Relaxed structures: In0.5Ga0.5As/In0.25Ga0.75As on In0.25Al0.75As(001)

Each layer is strained to the substrate's lattice, and an alloy is one quasirandom cell.

Bulk In0.25Ga0.75As, strained in its (001) plane (16 As, 12 Ga and 4 In atoms), relaxed in r2SCAN+rVV10:
32
Lattice="8.1614 0 0 0 8.1614 0 0 0 11.5044" pbc="T T T"
Ga 4.13 4.097 0.692
Ga 8.106 4.102 0.684
Ga 4.143 8.142 0.698
In 8.109 8.141 0.696
As 2.034 4.082 1.977
As 2.141 0 2.065
As 6.118 4.097 2.183
As 6.033 8.152 2.27
In 2.053 2.064 3.616
Ga 6.102 2.06 3.633
In 2.053 6.099 3.616
Ga 6.102 6.107 3.628
As 8.07 2.041 5.116
As 4.167 2.052 5.141
As 4.181 6.109 5.117
As 8.057 6.12 5.092
Ga 4.126 4.095 6.498
Ga 8.108 4.096 6.496
Ga 4.128 8.145 6.503
Ga 8.111 8.145 6.498
As 2.049 4.167 7.805
As 2.039 8.072 7.829
As 6.105 4.08 7.934
As 6.12 0.001 7.958
In 2.063 2.053 9.327
Ga 6.105 2.057 9.33
Ga 2.061 6.102 9.31
Ga 6.11 6.105 9.324
As 8.154 6.032 10.674
As 4.192 2.037 10.844
As 8.057 2.133 10.761
As 4.101 6.12 10.757

A superlattice of the two layers (48 As, 29 Ga and 19 In atoms), relaxed in r2SCAN:
96
Lattice="8.1614 0 0 0 8.1614 0 0 0 35.1462" pbc="T T T"
Ga 8.1 4.099 0.706
Ga 4.143 8.146 0.737
Ga 4.132 4.092 0.758
In 8.108 8.154 0.764
As 2.026 4.08 2.025
As 2.157 0.009 2.142
As 6.126 4.155 2.19
As 6.007 8.076 2.306
In 2.085 2.086 3.701
In 2.074 6.084 3.69
Ga 6.081 6.076 3.706
In 6.086 2.073 3.761
As 8.057 6.119 5.124
As 4.181 6.013 5.246
As 0.022 2.032 5.265
As 4.068 2.149 5.387
Ga 4.117 4.125 6.801
In 8.13 4.121 6.79
In 4.112 8.121 6.797
In 8.12 8.112 6.796
As 2.145 4.19 8.231
As 6.02 4.086 8.341
As 2.035 8.052 8.345
As 6.117 0.006 8.456
In 2.072 2.074 9.764
Ga 6.083 2.079 9.785
Ga 2.078 6.084 9.759
Ga 6.091 6.093 9.77
As 0.006 6.015 11.092
As 8.059 2.152 11.206
As 4.082 6.124 11.198
As 4.179 2.032 11.312
Ga 4.103 4.116 12.618
Ga 8.127 4.125 12.635
In 8.136 8.126 12.625
Ga 4.116 8.12 12.658
As 2.051 4.089 13.954
As 6.097 4.195 14.046
As 2.136 0 14.073
As 6.035 8.044 14.166
In 2.092 2.086 15.618
In 6.084 2.078 15.566
In 2.082 6.083 15.628
Ga 6.077 6.077 15.612
As 8.048 6.021 17.048
As 8.142 2.142 17.121
As 4.195 6.101 17.182
As 4.117 2.051 17.255
Ga 4.135 4.091 18.611
Ga 8.099 4.097 18.559
Ga 4.149 8.145 18.588
In 8.104 8.144 18.554
As 2.024 4.105 19.863
As 2.134 8.14 19.934
As 6.042 0.008 20.149
As 6.129 4.076 20.079
In 2.048 2.06 21.467
Ga 6.108 2.056 21.532
In 2.05 6.103 21.512
Ga 6.108 6.109 21.493
As 8.082 2.039 22.992
As 4.156 2.05 23.009
As 4.189 6.109 22.988
As 8.052 6.122 22.97
Ga 4.127 4.094 24.366
Ga 8.11 4.095 24.365
Ga 4.128 8.145 24.369
Ga 8.111 8.146 24.367
As 2.049 4.167 25.672
As 2.038 8.07 25.69
As 6.122 0.002 25.821
As 6.106 4.079 25.803
In 2.058 2.049 27.187
Ga 6.107 2.052 27.193
Ga 2.058 6.107 27.168
Ga 6.111 6.11 27.187
As 8.156 6.038 28.538
As 8.056 2.127 28.626
As 4.096 6.128 28.606
As 4.189 2.027 28.692
Ga 4.124 4.096 30.017
Ga 8.104 4.103 30.043
Ga 4.14 8.141 30.063
In 8.111 8.141 30.075
As 2.048 4.072 31.314
As 2.146 0.012 31.443
As 6.093 4.105 31.51
As 6.025 8.144 31.639
In 2.076 6.081 32.95
In 2.077 2.085 32.991
Ga 6.079 2.081 32.957
Ga 6.077 6.086 32.988
As 8.045 2.128 34.407
As 8.069 6.042 34.387
As 4.196 2.057 34.524
As 4.166 6.101 34.504
